Relaxed structures from a DFT study of these cases:
- the reaction NH2* + PhSH → SPh* + NH3 (PhSH = benzenethiol) on amorphous Si3N4 with 4.3 NH2 and 4.3 NH per nm²
- the reaction PhSH → SPh* + H* (by S-H scission, opening one of the surface's Si-N bonds; PhSH = benzenethiol) on amorphous Si3N4 with 4.3 NH2 and 4.3 NH per nm²
- benzenethiol adsorbed on amorphous Si3N4 with 4.3 NH2 and 4.3 NH per nm²

They can include metastable forms and reference structures, such as a clean host or a free molecule. Learned potentials proposed many of the starting structures, and made any amorphous part.

A slab (C6H34N46SSi31), relaxed in r2SCAN+rVV10 with the first 39 atoms held:
118
Lattice="10.7284 0 0 0.5929 10.8538 0 0 0 30" pbc="T T F"
H 2.188 4.547 6
H 5.754 2.33 6.18
H 10.494 4.26 6.169
H 3.997 7.335 6.398
H 6.981 8.052 6.418
H 3.483 2.948 6.589
H 6.258 10.457 6.727
H 5.228 4.858 6.786
Si 1.007 4.578 6.898
H 1.956 8.568 7.009
H 10.335 1.802 7.178
N 3.734 6.919 7.282
Si 5.192 1.868 7.478
N 3.711 2.662 7.536
N 8.811 6.255 7.483
H 2.967 10.382 7.474
N 5.474 0.144 7.553
H 8.732 0.884 7.606
H 11.187 8.916 7.608
N 0.959 6.191 7.706
Si 7.428 7.49 7.714
N 8.138 0.096 7.828
Si 4.791 5.75 7.882
Si 2.231 7.385 7.867
N 10.335 8.554 8.019
N 1.193 3.546 8.276
Si 10.277 6.88 8.401
N 3.258 10.443 8.433
Si 10.619 2.415 8.501
N 6.178 6.616 8.522
Si 6.696 0.455 8.708
N 6.376 2.136 8.84
Si 2.89 3.427 8.774
Si 9.291 9.658 8.783
Si 8.696 4.95 8.914
N 7.897 8.588 8.904
N 9.094 3.269 8.985
N 3.942 4.813 9.137
N 2.371 7.853 9.543
Si 2.217 0.796 9.612
N 0.505 1.11 9.611
Si 3.464 9.268 9.631
Si 7.501 3.032 9.829
N 9.809 5.969 9.788
N 7.266 4.738 9.872
N 3.061 2.254 9.988
N 4.976 8.683 9.999
Si 6.64 8.921 10.027
Si 6.411 6.191 10.205
N 7.148 10.531 10.326
N 9.745 10.377 10.389
Si 3.896 5.127 10.816
N 3.314 10.547 10.82
Si 10.568 0.195 11.065
Si 1.946 7.106 11.121
N 7.004 7.585 11.07
N 4.994 6.306 11.223
N 2.274 5.388 11.266
N 7.817 2.464 11.44
Si 10.015 5.747 11.448
Si 8.424 10.308 11.517
Si 3.662 2.48 11.594
N 4.635 3.826 11.569
Si 4.707 7.965 11.6
N 10.54 4.141 11.84
N 11.087 7.073 11.809
N 4.772 1.289 12.144
N 3.034 8.025 12.102
Si 4.381 10.753 12.217
N 10.522 1.403 12.309
Si 9.455 2.8 12.27
N 0.857 9.683 12.255
Si 1.476 4.306 12.41
N 8.638 5.976 12.434
N 8.821 8.84 12.391
Si 6.469 1.787 12.503
H 5.077 4.045 12.456
Si 7.814 7.458 12.549
N 2.257 2.759 12.576
Si 10.461 8.455 12.612
N 5.256 9.317 12.565
N 7.4 0.408 12.879
Si 2.362 9.34 13.088
Si 1.328 1.463 13.242
H 8.61 5.353 13.235
N 2.429 0.101 13.3
H 5.571 9.134 13.512
H 7.818 10.694 13.697
N 6.188 2.872 13.795
N 9.009 3.214 13.901
N 1.606 4.972 13.99
N 6.865 7.475 13.99
H 6.906 3.477 14.161
H 1.103 5.816 14.225
H 6.258 6.681 14.156
H 8.562 2.45 14.395
H 5.373 2.772 14.378
H 9.84 3.469 14.427
H 10.095 10.613 14.508
H 1.487 4.29 14.729
S 10.338 7.657 14.677
N 2.522 8.714 14.662
H 2.333 7.74 14.836
H 7.374 7.688 14.839
N 0.869 1.886 14.86
H 10.786 1.412 15.233
H 2.24 9.283 15.446
C 9.681 10.257 15.447
H 1.627 1.767 15.522
C 9.676 8.889 15.736
H 8.528 1.363 16.123
C 8.532 0.302 16.352
C 9.115 8.452 16.944
H 9.109 7.391 17.17
C 8.573 10.72 17.549
C 8.573 9.36 17.84
H 7.552 0.577 18.245
H 8.144 9.001 18.768

A slab (H28N46Si31), relaxed in r2SCAN+rVV10 with the first 39 atoms held:
105
Lattice="10.7284 0 0 0.5929 10.8538 0 0 0 30" pbc="T T F"
H 2.188 4.547 6
H 5.754 2.33 6.18
H 10.494 4.26 6.169
H 3.997 7.335 6.398
H 6.981 8.052 6.418
H 3.483 2.948 6.589
H 6.258 10.457 6.727
H 5.228 4.858 6.786
Si 1.007 4.578 6.898
H 1.956 8.568 7.009
H 10.335 1.802 7.178
N 3.734 6.919 7.282
Si 5.192 1.868 7.478
N 3.711 2.662 7.536
N 8.811 6.255 7.483
H 2.967 10.382 7.474
N 5.474 0.144 7.553
H 8.732 0.884 7.606
H 11.187 8.916 7.608
N 0.959 6.191 7.706
Si 7.428 7.49 7.714
N 8.138 0.096 7.828
Si 4.791 5.75 7.882
Si 2.231 7.385 7.867
N 10.335 8.554 8.019
N 1.193 3.546 8.276
Si 10.277 6.88 8.401
N 3.258 10.443 8.433
Si 10.619 2.415 8.501
N 6.178 6.616 8.522
Si 6.696 0.455 8.708
N 6.376 2.136 8.84
Si 2.89 3.427 8.774
Si 9.291 9.658 8.783
Si 8.696 4.95 8.914
N 7.897 8.588 8.904
N 9.094 3.269 8.985
N 3.942 4.813 9.137
N 2.371 7.853 9.543
Si 2.262 0.795 9.617
N 0.54 1.136 9.559
Si 3.485 9.262 9.629
Si 7.498 3.027 9.839
N 9.795 5.971 9.783
N 7.276 4.74 9.896
N 3.079 2.261 9.998
N 4.979 8.625 9.997
Si 6.638 8.918 10.039
Si 6.423 6.198 10.214
N 7.103 10.531 10.345
N 9.648 10.521 10.317
Si 3.921 5.09 10.826
N 3.428 10.559 10.809
Si 10.531 0.269 10.903
Si 1.965 7.061 11.102
N 7.032 7.589 11.098
N 5.012 6.28 11.247
N 2.296 5.337 11.284
Si 10.03 5.746 11.438
N 7.794 2.454 11.458
Si 8.427 10.339 11.51
Si 3.651 2.447 11.626
N 4.636 3.788 11.6
Si 4.703 7.942 11.611
N 0.963 9.677 11.612
N 10.51 4.111 11.776
N 11.109 7.047 11.76
N 3.036 7.985 12.142
N 4.74 1.269 12.249
N 10.499 1.358 12.272
Si 9.449 2.761 12.266
Si 4.378 10.703 12.267
Si 1.426 4.235 12.368
Si 10.637 8.571 12.423
N 8.959 8.859 12.372
Si 6.455 1.772 12.543
H 5.106 4.005 12.474
N 8.736 6.031 12.519
Si 7.916 7.511 12.541
N 2.214 2.699 12.578
N 5.265 9.274 12.583
Si 2.144 9.356 12.835
N 7.389 0.386 12.9
H 8.519 5.303 13.188
Si 1.295 1.386 13.272
N 2.946 10.81 13.32
H 5.76 9.116 13.454
H 7.863 10.67 13.725
N 6.22 2.892 13.819
N 9.082 3.226 13.908
N 0.863 8.797 13.876
N 1.29 4.831 13.996
N 7.024 7.626 14.031
H 1.05 5.811 14.081
H 7.026 3.371 14.198
H 6.368 6.877 14.222
H 9.853 3.766 14.294
H 8.864 2.456 14.53
H 5.493 2.707 14.493
H 2.079 4.623 14.594
H 0.974 8.112 14.609
H 7.612 7.745 14.846
N 0.991 1.653 14.933
H 0.369 2.375 15.254
H 0.915 0.819 15.496

A slab (C6H31N45SSi31), relaxed in r2SCAN+rVV10 with the first 39 atoms held:
114
Lattice="10.7284 0 0 0.5929 10.8538 0 0 0 30" pbc="T T F"
H 2.188 4.547 6
H 5.754 2.33 6.18
H 10.494 4.26 6.169
H 3.997 7.335 6.398
H 6.981 8.052 6.418
H 3.483 2.948 6.589
H 6.258 10.457 6.727
H 5.228 4.858 6.786
Si 1.007 4.578 6.898
H 1.956 8.568 7.009
H 10.335 1.802 7.178
N 3.734 6.919 7.282
Si 5.192 1.868 7.478
N 3.711 2.662 7.536
N 8.811 6.255 7.483
H 2.967 10.382 7.474
N 5.474 0.144 7.553
H 8.732 0.884 7.606
H 11.187 8.916 7.608
N 0.959 6.191 7.706
Si 7.428 7.49 7.714
N 8.138 0.096 7.828
Si 4.791 5.75 7.882
Si 2.231 7.385 7.867
N 10.335 8.554 8.019
N 1.193 3.546 8.276
Si 10.277 6.88 8.401
N 3.258 10.443 8.433
Si 10.619 2.415 8.501
N 6.178 6.616 8.522
Si 6.696 0.455 8.708
N 6.376 2.136 8.84
Si 2.89 3.427 8.774
Si 9.291 9.658 8.783
Si 8.696 4.95 8.914
N 7.897 8.588 8.904
N 9.094 3.269 8.985
N 3.942 4.813 9.137
N 2.371 7.853 9.543
Si 2.262 0.795 9.618
N 0.54 1.142 9.57
Si 3.485 9.26 9.629
Si 7.499 3.027 9.84
N 9.795 5.967 9.781
N 7.275 4.739 9.894
N 3.076 2.263 10.002
N 4.979 8.625 9.997
Si 6.638 8.917 10.039
Si 6.423 6.198 10.215
N 7.101 10.531 10.345
N 9.646 10.529 10.317
Si 3.92 5.092 10.824
N 3.431 10.56 10.807
Si 10.531 0.265 10.907
Si 1.964 7.062 11.099
N 7.031 7.59 11.1
N 5.012 6.28 11.247
N 2.295 5.337 11.27
Si 10.029 5.744 11.437
N 7.795 2.454 11.459
Si 8.425 10.339 11.509
Si 3.657 2.449 11.626
N 4.637 3.791 11.6
Si 4.703 7.941 11.612
N 0.968 9.668 11.595
N 11.107 7.046 11.749
N 10.517 4.109 11.783
N 3.037 7.986 12.139
N 4.741 1.269 12.25
N 10.498 1.352 12.295
Si 9.442 2.772 12.28
Si 4.381 10.703 12.262
Si 1.432 4.252 12.373
Si 10.634 8.569 12.414
N 8.958 8.86 12.364
Si 6.458 1.773 12.547
H 5.108 4.009 12.474
N 8.728 6.025 12.511
Si 7.918 7.509 12.541
N 2.221 2.709 12.587
N 5.26 9.274 12.589
Si 2.139 9.353 12.834
N 7.389 0.386 12.901
H 8.558 5.314 13.213
Si 1.299 1.39 13.25
N 2.938 10.818 13.311
H 5.772 9.118 13.45
H 7.874 10.671 13.728
N 6.212 2.886 13.824
N 9.048 3.245 13.905
N 0.854 8.802 13.851
N 1.33 4.879 13.981
N 7.042 7.641 14.039
H 1.07 5.853 14.072
H 7.002 3.392 14.201
H 9.863 3.68 14.335
H 6.41 6.881 14.263
H 8.795 2.466 14.503
H 5.469 2.715 14.484
H 2.104 4.671 14.595
H 0.909 8.253 14.694
H 7.646 7.796 14.837
S 0.973 1.914 15.332
C 0.616 0.342 16.09
H 9.222 0.653 16.084
H 3.267 10.627 16.242
C 10.62 10.845 16.381
C 2.247 10.349 16.474
C 10.344 9.656 17.043
C 1.966 9.159 17.133
H 9.316 9.396 17.272
H 2.779 8.507 17.431
C 0.651 8.808 17.42
H 0.435 7.886 17.946

A slab (C6H31N45SSi31), relaxed in r2SCAN+rVV10 with the first 39 atoms held:
114
Lattice="10.7284 0 0 0.5929 10.8538 0 0 0 30" pbc="T T F"
H 2.188 4.547 6
H 5.754 2.33 6.18
H 10.494 4.26 6.169
H 3.997 7.335 6.398
H 6.981 8.052 6.418
H 3.483 2.948 6.589
H 6.258 10.457 6.727
H 5.228 4.858 6.786
Si 1.007 4.578 6.898
H 1.956 8.568 7.009
H 10.335 1.802 7.178
N 3.734 6.919 7.282
Si 5.192 1.868 7.478
N 3.711 2.662 7.536
N 8.811 6.255 7.483
H 2.967 10.382 7.474
N 5.474 0.144 7.553
H 8.732 0.884 7.606
H 11.187 8.916 7.608
N 0.959 6.191 7.706
Si 7.428 7.49 7.714
N 8.138 0.096 7.828
Si 4.791 5.75 7.882
Si 2.231 7.385 7.867
N 10.335 8.554 8.019
N 1.193 3.546 8.276
Si 10.277 6.88 8.401
N 3.258 10.443 8.433
Si 10.619 2.415 8.501
N 6.178 6.616 8.522
Si 6.696 0.455 8.708
N 6.376 2.136 8.84
Si 2.89 3.427 8.774
Si 9.291 9.658 8.783
Si 8.696 4.95 8.914
N 7.897 8.588 8.904
N 9.094 3.269 8.985
N 3.942 4.813 9.137
N 2.371 7.853 9.543
Si 2.262 0.795 9.618
N 0.54 1.142 9.57
Si 3.484 9.26 9.629
Si 7.499 3.027 9.84
N 9.795 5.967 9.781
N 7.275 4.739 9.894
N 3.075 2.263 10.003
N 4.979 8.625 9.997
Si 6.638 8.918 10.038
Si 6.423 6.198 10.215
N 7.101 10.531 10.345
N 9.646 10.529 10.317
Si 3.921 5.092 10.823
N 3.431 10.56 10.808
Si 10.531 0.265 10.907
Si 1.965 7.061 11.099
N 7.03 7.59 11.1
N 5.013 6.28 11.247
N 2.296 5.337 11.27
Si 10.03 5.743 11.436
N 7.795 2.453 11.46
Si 8.425 10.339 11.509
Si 3.656 2.449 11.627
N 4.638 3.79 11.6
Si 4.704 7.941 11.612
N 0.969 9.669 11.594
N 11.108 7.045 11.747
N 10.518 4.109 11.784
N 3.037 7.985 12.138
N 4.74 1.269 12.251
N 10.497 1.352 12.296
Si 9.442 2.773 12.28
Si 4.38 10.703 12.263
Si 1.433 4.253 12.375
Si 10.634 8.568 12.412
N 8.958 8.86 12.363
Si 6.457 1.773 12.547
H 5.108 4.009 12.473
N 8.728 6.025 12.51
Si 7.919 7.509 12.54
N 2.221 2.709 12.591
N 5.26 9.274 12.589
Si 2.139 9.353 12.833
N 7.389 0.386 12.902
H 8.56 5.314 13.213
Si 1.297 1.39 13.251
N 2.937 10.817 13.313
H 5.772 9.117 13.451
H 7.87 10.669 13.727
N 6.211 2.885 13.825
N 0.856 8.798 13.848
N 9.045 3.25 13.903
N 1.332 4.883 13.982
N 7.044 7.641 14.038
H 1.077 5.859 14.069
H 6.996 3.4 14.198
H 9.862 3.674 14.338
H 6.411 6.881 14.259
H 8.775 2.476 14.499
H 5.466 2.717 14.483
H 2.108 4.676 14.595
H 0.909 8.245 14.689
H 7.649 7.79 14.837
S 0.964 1.911 15.331
H 9.155 0.678 15.941
C 0.542 0.344 16.066
C 9.935 0.008 16.281
H 3.174 10.602 16.33
C 2.14 10.336 16.504
C 10.201 9.673 16.92
C 1.808 9.148 17.142
H 9.159 9.424 17.089
C 11.203 8.811 17.351
H 2.595 8.484 17.482
H 10.947 7.887 17.856
